Relaxed structures from a DFT study of Ti(NMe2)4 adsorbed on amorphous Si3N4 with 4.3 NH2 and 4.3 NH per nm²

They can include metastable forms and reference structures, such as a clean host or a free molecule. Learned potentials proposed many of the starting structures, and made any amorphous part.

A slab (C8H52N50Si31Ti), relaxed in r2SCAN+rVV10 with the first 39 atoms held:
142
Lattice="10.7284 0 0 0.5929 10.8538 0 0 0 33" pbc="T T F"
H 2.188 4.547 5
H 5.754 2.33 5.18
H 10.494 4.261 5.169
H 3.997 7.335 5.398
H 6.981 8.052 5.417
H 3.483 2.948 5.589
H 6.258 10.457 5.727
H 5.228 4.859 5.786
Si 1.007 4.577 5.898
H 1.956 8.568 6.009
H 10.335 1.802 6.179
N 3.734 6.919 6.282
Si 5.192 1.868 6.478
N 3.711 2.662 6.536
N 8.811 6.255 6.483
H 2.967 10.382 6.474
N 5.474 0.144 6.553
H 8.732 0.884 6.606
H 11.187 8.916 6.608
N 0.959 6.191 6.706
Si 7.428 7.49 6.714
N 8.138 0.096 6.828
Si 4.791 5.75 6.882
Si 2.231 7.385 6.867
N 10.335 8.554 7.019
N 1.193 3.546 7.276
Si 10.277 6.88 7.401
N 3.258 10.443 7.433
Si 10.619 2.415 7.501
N 6.178 6.616 7.522
Si 6.697 0.455 7.707
N 6.376 2.136 7.84
Si 2.889 3.427 7.774
Si 9.291 9.658 7.783
Si 8.696 4.95 7.914
N 7.897 8.588 7.904
N 9.094 3.269 7.985
N 3.942 4.813 8.137
N 2.371 7.853 8.543
Si 2.212 0.777 8.619
N 0.488 1.083 8.575
Si 3.506 9.249 8.63
Si 7.547 2.992 8.76
N 9.802 5.958 8.778
N 7.284 4.709 8.944
N 3.061 2.232 9.022
N 5.03 8.672 9.029
Si 6.711 8.974 9.105
Si 6.454 6.224 9.223
N 7.008 10.672 9.29
N 9.575 10.445 9.388
N 3.325 10.527 9.823
Si 10.513 0.107 9.938
Si 3.937 5.047 9.851
Si 1.956 7.044 10.124
N 8.07 2.145 10.173
N 5.032 6.248 10.203
N 7.027 7.643 10.188
Si 7.717 0.41 10.257
N 2.321 5.302 10.307
Si 10.023 5.683 10.439
H 5.566 3.615 10.617
Si 4.762 7.903 10.619
Si 3.607 2.372 10.69
N 4.57 3.743 10.75
N 10.549 4.027 10.697
N 0.863 9.532 10.735
N 11.104 6.959 10.818
Si 9.524 2.666 11.115
N 3.069 7.964 11.138
N 10.498 1.242 11.274
Si 4.183 10.577 11.318
Si 1.428 4.216 11.377
N 4.53 1.132 11.496
N 8.682 5.86 11.471
N 2.169 2.642 11.617
Si 10.552 8.421 11.643
Si 7.899 7.369 11.689
N 5.184 9.217 11.718
H 6.162 9.496 11.734
N 7.261 0.27 11.917
H 8.245 5.033 11.851
Si 2.076 9.222 11.916
N 8.96 8.607 11.976
Si 1.219 1.32 12.261
H 8.212 10.204 12.273
N 2.812 10.719 12.371
Si 5.915 1.12 12.538
N 8.915 3.099 12.685
H 5.491 3.425 12.661
H 7.114 3.13 12.865
N 1.407 4.919 12.954
H 1.008 5.846 13.015
N 6.759 7.048 12.969
N 0.93 8.611 13.01
N 6.162 2.768 13.062
H 5.982 7.685 13.086
H 9.545 3.737 13.156
H 8.782 2.306 13.301
H 1.057 4.321 13.692
H 1.079 7.935 13.742
H 3.227 3.432 13.768
N 0.682 1.75 13.857
H 7.219 6.949 13.865
H 4.526 5.568 13.993
H 7.582 9.579 14.048
H 3.61 0.149 14.19
N 5.719 0.449 14.229
H 10.633 1.169 14.151
H 5.138 9.532 14.288
H 7.328 4.818 14.415
H 7.816 0.197 14.567
H 1.401 1.649 14.564
C 5.095 10.568 14.634
C 7.478 10.486 14.653
C 3.476 3.199 14.808
H 3.612 2.107 14.893
H 9.004 4.626 14.944
C 4.594 5.317 15.06
Ti 5.91 2.504 15.329
N 4.661 3.891 15.264
C 7.955 4.52 15.257
H 2.603 3.441 15.432
H 5.476 5.802 15.477
H 3.704 5.73 15.553
N 7.669 3.16 15.678
H 7.334 10.183 15.688
H 5.013 10.587 15.722
H 7.795 5.232 16.081
H 9.648 2.804 16.271
C 8.625 2.711 16.664
H 8.464 1.666 16.923
N 5.418 1.697 17.042
H 7.03 0.358 17.322
H 3.762 2.958 17.355
H 8.57 3.301 17.591
C 6.075 0.631 17.766
H 3.474 1.252 17.772
C 4.218 2.066 17.774
H 6.051 10.572 17.82
H 6.274 0.936 18.804
H 4.456 2.271 18.828

A slab (C8H52N50Si31Ti), relaxed in r2SCAN+rVV10 with the first 39 atoms held:
142
Lattice="10.7284 0 0 0.5929 10.8538 0 0 0 33" pbc="T T F"
H 2.188 4.547 5
H 5.754 2.33 5.18
H 10.494 4.261 5.169
H 3.997 7.335 5.398
H 6.981 8.052 5.417
H 3.483 2.948 5.589
H 6.258 10.457 5.727
H 5.228 4.859 5.786
Si 1.007 4.577 5.898
H 1.956 8.568 6.009
H 10.335 1.802 6.179
N 3.734 6.919 6.282
Si 5.192 1.868 6.478
N 3.711 2.662 6.536
N 8.811 6.255 6.483
H 2.967 10.382 6.474
N 5.474 0.144 6.553
H 8.732 0.884 6.606
H 11.187 8.916 6.608
N 0.959 6.191 6.706
Si 7.428 7.49 6.714
N 8.138 0.096 6.828
Si 4.791 5.75 6.882
Si 2.231 7.385 6.867
N 10.335 8.554 7.019
N 1.193 3.546 7.276
Si 10.277 6.88 7.401
N 3.258 10.443 7.433
Si 10.619 2.415 7.501
N 6.178 6.616 7.522
Si 6.697 0.455 7.707
N 6.376 2.136 7.84
Si 2.889 3.427 7.774
Si 9.291 9.658 7.783
Si 8.696 4.95 7.914
N 7.897 8.588 7.904
N 9.094 3.269 7.985
N 3.942 4.813 8.137
N 2.371 7.853 8.543
Si 2.261 0.795 8.616
N 0.539 1.139 8.564
Si 3.485 9.261 8.628
Si 7.495 3.03 8.84
N 9.803 5.959 8.788
N 7.274 4.741 8.892
N 3.077 2.262 8.999
N 4.978 8.621 8.986
Si 6.636 8.918 9.036
Si 6.425 6.201 9.215
N 7.101 10.531 9.344
N 9.644 10.522 9.314
Si 3.917 5.098 9.821
N 3.425 10.559 9.807
Si 10.523 0.269 9.899
Si 1.963 7.068 10.099
N 7.032 7.593 10.096
N 5.013 6.282 10.248
N 2.292 5.346 10.267
N 7.784 2.462 10.462
Si 10.039 5.742 10.452
Si 8.424 10.336 10.509
Si 3.651 2.448 10.625
N 4.632 3.793 10.601
Si 4.703 7.944 10.606
N 0.965 9.683 10.612
N 10.531 4.113 10.837
N 11.111 7.054 10.759
N 3.034 7.994 11.135
N 4.738 1.27 11.245
N 10.476 1.355 11.273
Si 9.431 2.776 11.28
Si 4.376 10.706 11.263
Si 1.469 4.264 11.399
Si 10.638 8.575 11.421
N 8.963 8.863 11.369
Si 6.446 1.772 11.548
H 5.071 4.046 11.478
N 8.725 6.024 11.511
Si 7.919 7.511 11.542
N 2.222 2.695 11.586
N 5.246 9.277 11.581
Si 2.147 9.365 11.836
N 7.378 0.384 11.896
Si 1.265 1.398 12.227
H 8.587 5.332 12.239
N 2.94 10.832 12.317
H 5.864 9.12 12.37
H 7.877 10.683 12.735
N 6.2 2.816 12.882
N 8.996 3.208 12.91
N 0.863 8.811 12.876
N 1.623 4.983 12.958
N 7.012 7.663 12.994
H 1.308 5.937 13.067
H 6.866 3.513 13.173
H 6.293 6.981 13.199
H 5.304 2.862 13.338
H 8.526 2.47 13.422
H 9.84 3.431 13.43
H 0.962 8.15 13.633
N 0.779 1.826 13.836
H 1.363 4.414 13.752
H 3.971 7.092 13.8
H 7.487 7.894 13.865
H 10.727 1.275 14.175
H 9.261 9.475 14.272
H 5.844 9.849 14.326
H 1.535 1.728 14.504
H 5.605 5.36 14.496
H 4.428 10.807 14.748
H 9.407 7.01 14.805
H 5.462 0.668 14.867
C 3.921 7.416 14.852
H 3.698 8.484 14.867
C 5.47 10.604 15.032
H 3.066 6.882 15.299
C 8.855 9.613 15.287
H 8.195 10.483 15.284
C 5.473 5.727 15.529
N 5.146 7.134 15.57
C 9.028 7.285 15.805
N 8.15 8.436 15.759
H 9.716 9.848 15.934
H 4.675 5.116 15.979
H 6.396 5.519 16.078
H 8.508 6.412 16.209
H 9.904 7.475 16.444
Ti 6.327 8.378 16.442
N 5.591 10.118 16.392
H 3.464 0.438 17.232
H 5.083 1.147 17.335
C 4.528 0.199 17.381
H 4.688 6.677 18.288
N 6.453 7.801 18.257
H 5.239 10.632 18.38
H 8.284 8.784 18.544
C 5.516 6.943 18.946
C 7.581 8.155 19.094
H 5.997 6.014 19.291
H 8.121 7.261 19.441
H 5.099 7.437 19.836
H 7.259 8.706 19.989
